Relaxed point defects in SnGaSbO6 (P42nm)

Each is one defect in a periodic cell, named by the atoms that it adds and removes. Nearby atoms may have rearranged, and its site needn't be the most stable one. Unless it was free, the lattice is the bulk crystal's, which may come from another functional.

Sn in place of one O atom (Ga10O59Sb10Sn11, charge +5, atomic moments summing to 0.7 μB), loosely relaxed in r2SCAN:
90
Lattice="0 4.6558 9.2856 9.3116 4.6558 0 -4.6558 9.3116 0" pbc="T T T"
O -1.513 3.225 0.008
O 6.22 6.021 0.018
O -1.451 7.849 0.017
O 3.197 7.852 0.048
Sn 4.697 9.294 0.025
O 1.444 10.65 0.037
O 6.104 10.774 0.005
O 3.089 12.425 0.007
Sn 4.449 13.824 0.03
Sn 4.863 4.572 0.066
Sn -0.193 4.713 0.065
Sn 0.03 9.225 0.054
O 0.868 3.696 1.538
O 3.776 5.491 1.548
O -3.73 8.454 1.549
O -0.969 10.281 1.533
O 8.473 5.624 1.575
Sb 2.36 6.885 1.552
Sb -2.368 7.007 1.561
Sb 6.996 6.977 1.575
O 0.895 8.257 1.599
O 5.569 8.336 1.597
O 3.758 10.187 1.597
Sb 2.314 11.513 1.593
Sb 2.37 2.436 1.684
O -0.929 5.626 1.658
O 0.87 12.887 1.654
O 6.114 5.977 3.04
O 3.256 7.867 3.03
O 6.026 10.72 3.041
O 3.245 12.504 3.046
O 3.224 3.328 3.144
Ga -0.02 4.64 3.12
Ga 4.688 4.651 3.126
O 1.447 5.983 3.051
O -1.457 7.94 3.052
O 7.9 7.891 3.065
Ga -0.025 9.253 3.093
Ga 4.67 9.272 3.08
O 1.414 10.592 3.092
O -3.236 10.731 3.066
Ga 4.66 13.944 3.103
O -0.924 5.513 4.641
Sn 2.342 7.02 4.628
O 5.534 8.317 4.625
O -0.892 10.24 4.621
Sn 6.953 11.615 4.634
O 0.798 3.723 4.661
O 3.822 5.583 4.678
Sn 7.015 6.908 4.653
O 0.819 8.395 4.678
O 3.813 10.108 4.688
Sn -2.381 11.647 4.714
Sn 2.364 11.552 4.658
O 0.865 12.967 4.663
O 5.539 13.077 4.655
O 3.817 14.821 4.652
O 1.35 5.985 6.082
Sb -0.156 9.304 6.137
Sb -0.105 4.599 6.165
O -1.473 7.891 6.234
Sb 4.799 9.23 6.161
O 3.259 12.533 6.207
Sb 0.016 13.91 6.152
Sb 4.684 13.955 6.199
O 1.426 15.285 6.231
O 7.867 7.851 6.296
O 6.134 10.641 6.255
O -3.268 10.739 6.303
O -1.446 12.587 6.26
O 3.122 8.002 6.387
O 1.508 10.506 6.375
O -0.835 5.648 7.72
O 0.775 8.266 7.736
O 5.565 8.266 7.703
Ga 2.318 9.282 7.749
O -0.937 10.245 7.678
O 3.879 10.231 7.732
Ga 6.962 11.641 7.749
Ga 2.385 11.96 7.748
O 0.868 12.996 7.689
O 5.545 12.983 7.701
O -0.845 14.829 7.716
O 3.715 14.801 7.71
Ga 2.293 16.135 7.749
Ga -2.335 11.668 7.765
O -3.649 13.235 7.75
Sn 2.068 6.437 7.867
O 3.045 7.906 9.203
O 1.552 10.564 9.159

Sn in place of one Sb atom (Ga10O60Sb9Sn11, charge -1), relaxed in r2SCAN:
90
Lattice="0 4.6558 9.2856 9.3116 4.6558 0 -4.6558 9.3116 0" pbc="T T T"
O 1.452 1.451 0.003
O -1.432 3.193 0.01
O 3.206 3.205 0.002
Sn 4.666 4.645 0.005
Sn 0.001 4.651 0.002
Sn 9.303 4.664 0.007
O 6.122 6.078 0.013
O 3.201 7.853 0.003
Sn -0.002 9.314 0.003
O 1.43 10.773 0.016
O 6.113 10.766 0.001
O 3.188 12.54 0.019
Sb 2.33 2.332 1.549
Sb -2.329 6.986 1.536
Sb 2.329 6.979 1.536
Sb 6.983 6.984 1.546
O 0.926 3.741 1.589
O 5.566 3.723 1.596
O -0.912 5.585 1.578
O 3.731 5.568 1.583
O 8.396 5.584 1.591
O -3.735 8.393 1.579
O 0.922 8.388 1.583
O 5.571 8.383 1.582
O -0.921 10.233 1.588
O 3.733 10.226 1.591
Sb 2.327 11.632 1.555
O 1.408 6.062 3.04
O 6.047 6.071 3.037
O -1.392 7.894 3.03
O 3.248 7.899 3.041
O 7.894 7.929 3.036
O -3.243 10.727 3.04
O 6.074 10.697 3.03
O 3.242 12.552 3.044
O 3.249 3.255 3.051
Ga -0.007 4.667 3.087
Ga 4.657 4.657 3.089
Ga 0 9.306 3.088
Ga 4.663 9.3 3.083
O 1.405 10.707 3.054
Ga 4.657 13.965 3.1
O 0.878 3.796 4.636
O -0.882 5.549 4.641
O 3.783 5.544 4.641
Sn 2.328 6.983 4.644
Sn 7 6.97 4.642
O 0.872 8.419 4.64
O 5.538 8.417 4.641
O -0.877 10.186 4.634
O 3.778 10.17 4.637
Sn 6.967 11.65 4.637
O 0.876 13.088 4.635
O 5.549 13.07 4.579
O 3.764 14.863 4.58
Sn -2.332 11.642 4.656
Sn 2.331 11.634 4.657
Sb -0.008 4.662 6.186
O 1.407 6.063 6.228
O -1.41 7.899 6.228
O 3.249 7.903 6.228
O 7.901 7.915 6.229
Sb -0.013 9.304 6.183
Sb 4.665 9.303 6.185
O 1.39 10.693 6.228
O 6.066 10.707 6.226
O -3.209 10.764 6.238
O 3.207 12.515 6.238
O -1.391 12.584 6.227
Sb 0.013 13.973 6.184
Sn 4.656 13.966 6.189
O 1.41 15.377 6.231
Ga 2.327 6.982 7.732
O 0.917 8.377 7.687
O 5.582 8.376 7.688
O -0.916 10.23 7.693
O 3.737 10.212 7.692
O 8.385 10.244 7.688
Ga -2.331 11.642 7.721
Ga 2.333 11.637 7.721
Ga 6.963 11.652 7.739
O 0.916 13.046 7.695
O 5.599 13.017 7.75
O -3.737 13.065 7.693
O -0.916 14.9 7.687
Ga 2.348 16.282 7.743
O 3.71 14.915 7.75
O 1.451 10.752 9.278
O -1.45 12.525 9.278
Sn 4.655 13.968 9.276

Ga in place of one Sn atom (Ga21O120Sb20Sn19, charge -1), loosely relaxed in r2SCAN:
180
Lattice="4.6558 9.3116 -9.2856 4.6558 9.3116 9.2856 9.3116 -4.6558 -9.2856" pbc="T T T"
O 13.063 5.561 -17.04
O 12.565 3.256 -15.519
Sn 11.633 2.329 -13.933
O 13.092 5.533 -13.941
Sn 11.648 6.983 -13.928
O 14.854 8.439 -13.927
Sb 9.307 4.665 -12.38
Sb 13.978 9.316 -12.381
O 10.716 1.413 -12.342
O 12.556 3.251 -12.346
O 10.723 6.065 -12.342
O 12.571 7.907 -12.343
O 10.234 -0.915 -10.883
O 10.225 3.745 -10.876
O 8.38 5.591 -10.891
O 13.049 5.578 -10.887
O 10.242 8.392 -10.883
O 14.895 8.387 -10.881
O 13.048 10.232 -10.88
Ga 11.633 2.336 -10.84
Ga 6.946 7.019 -10.832
Ga 11.647 6.987 -10.84
Ga 16.329 11.675 -10.818
Sn 9.308 -0.002 -9.28
O 10.756 1.455 -9.285
O 7.858 3.211 -9.285
O 12.514 3.21 -9.284
Sn 9.29 4.682 -9.279
O 6.124 6.08 -9.288
O 10.769 6.109 -9.284
O 7.885 7.842 -9.287
O 12.532 7.864 -9.285
Ga 4.655 9.312 -9.279
Sn 9.308 9.306 -9.28
Sn 13.984 9.32 -9.279
O 10.762 10.759 -9.285
O 15.427 10.772 -9.287
O 17.206 12.552 -9.286
O 5.559 8.407 -7.754
Sb 16.328 11.676 -7.763
O 10.229 -0.918 -7.698
O 8.395 0.93 -7.695
Sb 6.984 2.328 -7.741
Sb 11.631 2.336 -7.739
O 5.573 3.726 -7.696
O 10.225 3.745 -7.703
O 8.377 5.595 -7.692
O 13.052 5.577 -7.691
Sb 6.949 7.016 -7.748
Sb 11.65 6.989 -7.74
O 10.244 8.394 -7.696
O 14.896 8.386 -7.698
O 8.395 10.225 -7.697
O 13.048 10.233 -7.699
Sb 11.64 11.64 -7.741
O 14.884 13.054 -7.697
Ga 4.656 9.311 -6.259
O 15.384 10.732 -6.26
O 7.894 12.547 -6.259
O 7.914 -1.409 -6.239
Ga 9.313 -0.002 -6.197
O 6.065 1.403 -6.238
O 10.713 1.412 -6.238
O 7.901 3.253 -6.238
O 12.557 3.253 -6.236
Ga 4.654 4.658 -6.197
Ga 9.304 4.668 -6.201
O 6.053 6.065 -6.239
O 10.724 6.064 -6.24
O 7.9 7.91 -6.238
O 12.573 7.907 -6.237
Ga 9.311 9.306 -6.196
Ga 13.983 9.322 -6.198
O 6.057 10.712 -6.234
O 10.72 10.716 -6.239
O 12.559 12.563 -6.239
Ga 13.968 13.973 -6.196
O 15.378 15.369 -6.238
O 5.53 8.434 -4.656
O 5.538 -0.882 -4.642
O 3.784 0.875 -4.645
O 8.437 0.881 -4.64
Sn 6.984 2.328 -4.637
Sn 11.637 2.332 -4.632
O 5.53 3.775 -4.641
O 10.183 3.781 -4.646
O 3.768 5.529 -4.641
O 8.429 5.538 -4.642
O 13.095 5.53 -4.613
Sn 6.975 6.985 -4.642
Sn 11.653 6.977 -4.636
O 10.196 8.427 -4.642
O 14.855 8.441 -4.644
O 8.441 10.186 -4.639
O 13.094 10.194 -4.645
Sn 6.99 11.638 -4.648
Sn 11.639 11.639 -4.637
O 10.185 13.084 -4.645
O 14.838 13.093 -4.64
O 13.082 14.852 -4.641
O 3.247 -1.405 -3.056
Sb 4.659 -0.005 -3.098
O 6.065 1.406 -3.055
O 7.903 3.25 -3.055
O 12.558 3.247 -3.053
Sb 4.645 4.651 -3.096
Sb 9.309 4.66 -3.098
O 6.052 6.06 -3.058
O 10.72 6.06 -3.056
O 7.901 7.902 -3.057
O 12.569 7.906 -3.056
Sb 4.655 9.311 -3.112
Sb 9.316 9.302 -3.095
Sb 13.97 9.315 -3.098
O 6.067 10.716 -3.061
O 10.722 10.714 -3.057
O 7.907 12.554 -3.057
O 12.557 12.565 -3.057
Sb 9.309 13.964 -3.098
O 10.71 15.372 -3.056
O 10.722 1.413 -3.045
O 3.245 3.242 -3.045
O 3.742 0.916 -1.598
Ga 6.984 2.328 -1.553
O 5.575 3.735 -1.594
O 10.225 3.739 -1.599
O 3.727 5.58 -1.595
O 8.381 5.576 -1.598
Ga 6.976 6.98 -1.555
O 5.573 8.389 -1.601
O 10.243 8.376 -1.605
O 8.398 10.222 -1.59
O 13.049 10.241 -1.599
Ga 6.99 11.631 -1.554
Ga 11.639 11.639 -1.554
O 10.229 13.037 -1.599
O 8.389 14.883 -1.598
Ga 2.294 2.292 -1.532
O 13.059 5.564 -1.538
Ga 11.676 6.948 -1.546
O 1.417 1.416 -0.001
O 3.197 3.195 -0.002
O 7.861 3.208 0.001
Sn 4.639 4.647 0.007
Sn 9.315 4.662 0.005
O 6.092 6.103 0.001
O 10.738 6.125 -0.002
O 7.855 7.858 0.002
O 12.499 7.887 -0.002
Sn 4.656 9.312 0.004
Sn 9.332 9.286 0.007
O 6.109 10.757 0.001
O 10.765 10.757 0.001
O 7.867 12.512 0.001
Sn 9.314 13.97 0.006
Sb 2.295 2.292 1.523
Sb 6.973 6.978 1.546
Sb 11.674 6.952 1.537
Sb 6.993 11.632 1.546
O 5.576 3.735 1.587
O 3.727 5.581 1.588
O 8.379 5.574 1.59
O 5.572 8.391 1.594
O 10.246 8.373 1.594
O 8.398 10.222 1.583
O 8.394 14.885 1.587
O 6.049 6.06 3.049
O 7.898 7.904 3.046
O 6.066 10.715 3.049
O 7.909 12.555 3.048
Ga 4.641 4.646 3.087
Ga 4.656 9.312 3.116
Ga 9.319 9.299 3.085
O 3.768 5.526 4.642
Sn 6.97 6.99 4.65
O 5.528 8.438 4.673
Sn 6.987 11.635 4.654
O 6.065 10.721 6.232
Sb 4.656 9.312 6.259
O 5.564 8.403 7.748
